Relaxed structures: Ag2In2S3Te

In Ag2In2S3Te, every Ag atom was replaced by Na, K or Au. Each began in the structure of Ag2In2S3Te, and the atoms and the lattice relaxed within its symmetry.

Ag2In2S3Te (C2), relaxed in PBEsol (VASP):
{"group": "C2", "cell": {"a": 13.039, "b": 5.906, "c": 5.999, "beta": 116.47}, "sites": [["Ag", "4c", 0.1396, 0.001, 0.8626], ["In", "4c", 0.1285, 0.4651, 0.3907], ["S", "2b", 0, 0.2273, 0.5], ["S", "4c", 0.2491, 0.223, 0.2593], ["Te", "2a", 0, 0.7484, 0]]}

Ag2In2S3Te (C2), relaxed in SG4 (VASP):
{"group": "C2", "cell": {"a": 13.009, "b": 5.9, "c": 6.01, "beta": 116.55}, "sites": [["Ag", "4c", 0.1406, 0.001, 0.8615], ["In", "4c", 0.1283, 0.4653, 0.3899], ["S", "2b", 0, 0.2279, 0.5], ["S", "4c", 0.2486, 0.2217, 0.26], ["Te", "2a", 0, 0.75, 0]]}

Ag2In2S3Te (C2), relaxed in AM05 (SIESTA):
{"group": "C2", "cell": {"a": 13.133, "b": 5.92, "c": 6.073, "beta": 116.64}, "sites": [["Ag", "4c", 0.1416, 0.0019, 0.8657], ["In", "4c", 0.1273, 0.4649, 0.3893], ["S", "2b", 0, 0.2239, 0.5], ["S", "4c", 0.2494, 0.2235, 0.2608], ["Te", "2a", 0, 0.7495, 0]]}

Na2In2S3Te (C2), relaxed in r2SCAN (VASP):
{"group": "C2", "cell": {"a": 12.118, "b": 6.556, "c": 6.764, "beta": 121.06}, "sites": [["In", "4c", 0.1293, 0.4656, 0.3911], ["Na", "4c", 0.1535, 0.0115, 0.8774], ["S", "2b", 0, 0.2543, 0.5], ["S", "4c", 0.2494, 0.7187, 0.7033], ["Te", "2a", 0, 0.7082, 0]]}

Na2In2S3Te (C2), relaxed in HSE06 (VASP):
{"group": "C2", "cell": {"a": 12.298, "b": 6.508, "c": 6.712, "beta": 120.36}, "sites": [["In", "4c", 0.1294, 0.4661, 0.3911], ["Na", "4c", 0.1495, 0.0103, 0.8728], ["S", "2b", 0, 0.258, 0.5], ["S", "4c", 0.2498, 0.2182, 0.2975], ["Te", "2a", 0, 0.7068, 0]]}

Na2In2S3Te (C2), relaxed in AM05 (SIESTA):
{"group": "C2", "cell": {"a": 12.337, "b": 6.566, "c": 6.752, "beta": 120.52}, "sites": [["In", "4c", 0.1293, 0.467, 0.3909], ["Na", "4c", 0.149, 0.0094, 0.8719], ["S", "2b", 0, 0.2572, 0.5], ["S", "4c", 0.2489, 0.218, 0.2947], ["Te", "2a", 0, 0.7081, 0]]}

K2In2S3Te (C2), relaxed in r2SCAN (VASP):
{"group": "C2", "cell": {"a": 11.643, "b": 7.285, "c": 7.478, "beta": 126.29}, "sites": [["In", "4c", 0.1342, 0.4693, 0.3969], ["K", "4c", 0.1511, 0.0081, 0.8823], ["S", "2b", 0, 0.2952, 0.5], ["S", "4c", 0.2467, 0.2184, 0.3251], ["Te", "2a", 0, 0.6672, 0]]}

K2In2S3Te (C2), relaxed in AM05 (SIESTA):
{"group": "C2", "cell": {"a": 11.718, "b": 7.285, "c": 7.467, "beta": 125.89}, "sites": [["In", "4c", 0.1339, 0.4698, 0.3968], ["K", "4c", 0.151, 0.0084, 0.8815], ["S", "2b", 0, 0.2925, 0.5], ["S", "4c", 0.2464, 0.2185, 0.3227], ["Te", "2a", 0, 0.6681, 0]]}

Au2In2S3Te (C2), relaxed in SG4 (VASP):
{"group": "C2", "cell": {"a": 12.333, "b": 5.937, "c": 6.082, "beta": 116.23}, "sites": [["Au", "4c", 0.1241, 0.9688, 0.7098], ["In", "4c", 0.1393, 0.4925, 0.3587], ["S", "2b", 0, 0.2739, 0.5], ["S", "4c", 0.2367, 0.1811, 0.2348], ["Te", "2a", 0, 0.7954, 0]]}

Au2In2S3Te (C2), relaxed in r2SCAN (VASP):
{"group": "C2", "cell": {"a": 12.818, "b": 5.974, "c": 6.287, "beta": 116.87}, "sites": [["Au", "4c", 0.1254, 0.9738, 0.6922], ["In", "4c", 0.1342, 0.4872, 0.359], ["S", "2b", 0, 0.2748, 0.5], ["S", "4c", 0.2407, 0.1894, 0.2537], ["Te", "2a", 0, 0.7785, 0]]}

Au2In2S3Te (C2), relaxed in HSE06 (VASP):
{"group": "C2", "cell": {"a": 12.885, "b": 5.953, "c": 6.269, "beta": 116.07}, "sites": [["Au", "4c", 0.1214, 0.9701, 0.7002], ["In", "4c", 0.133, 0.4877, 0.3611], ["S", "2b", 0, 0.274, 0.5], ["S", "4c", 0.2424, 0.1942, 0.2611], ["Te", "2a", 0, 0.776, 0]]}

Au2In2S3Te (C2), relaxed in AM05 (SIESTA):
{"group": "C2", "cell": {"a": 12.477, "b": 6.013, "c": 6.071, "beta": 116.45}, "sites": [["Au", "4c", 0.1228, 0.968, 0.7155], ["In", "4c", 0.1394, 0.491, 0.361], ["S", "2b", 0, 0.2756, 0.5], ["S", "4c", 0.2357, 0.1839, 0.2321], ["Te", "2a", 0, 0.7926, 0]]}

Na2In2S3Te (C2), held on the lattice of Ag2In2S3Te, relaxed in PBEsol (VASP):
{"group": "C2", "cell": {"a": 13.039, "b": 5.906, "c": 5.999, "beta": 116.47}, "sites": [["In", "4c", 0.1241, 0.4789, 0.3705], ["Na", "4c", 0.156, 0.9996, 0.8229], ["S", "2b", 0, 0.2639, 0.5], ["S", "4c", 0.229, 0.1798, 0.2714], ["Te", "2a", 0, 0.7734, 0]]}

Na2In2S3Te (C2), held on the lattice of Ag2In2S3Te, relaxed in r2SCAN (VASP):
{"group": "C2", "cell": {"a": 13.079, "b": 5.976, "c": 6.11, "beta": 116.7}, "sites": [["In", "4c", 0.1256, 0.4701, 0.3791], ["Na", "4c", 0.1504, 0.0048, 0.8463], ["S", "2b", 0, 0.254, 0.5], ["S", "4c", 0.2404, 0.2006, 0.2789], ["Te", "2a", 0, 0.7491, 0]]}

Na2In2S3Te (C2), held on the lattice of Ag2In2S3Te, relaxed in HSE06 (VASP):
{"group": "C2", "cell": {"a": 13.091, "b": 6.011, "c": 6.135, "beta": 116.78}, "sites": [["In", "4c", 0.126, 0.4698, 0.3809], ["Na", "4c", 0.1499, 0.0046, 0.8483], ["S", "2b", 0, 0.2562, 0.5], ["S", "4c", 0.241, 0.2027, 0.2816], ["Te", "2a", 0, 0.7434, 0]]}

Na2In2S3Te (C2), held on the lattice of Ag2In2S3Te, relaxed in AM05 (SIESTA):
{"group": "C2", "cell": {"a": 13.134, "b": 5.92, "c": 6.073, "beta": 116.64}, "sites": [["In", "4c", 0.1238, 0.4799, 0.3705], ["Na", "4c", 0.1555, 0.9981, 0.824], ["S", "2b", 0, 0.2636, 0.5], ["S", "4c", 0.2287, 0.1802, 0.271], ["Te", "2a", 0, 0.774, 0]]}
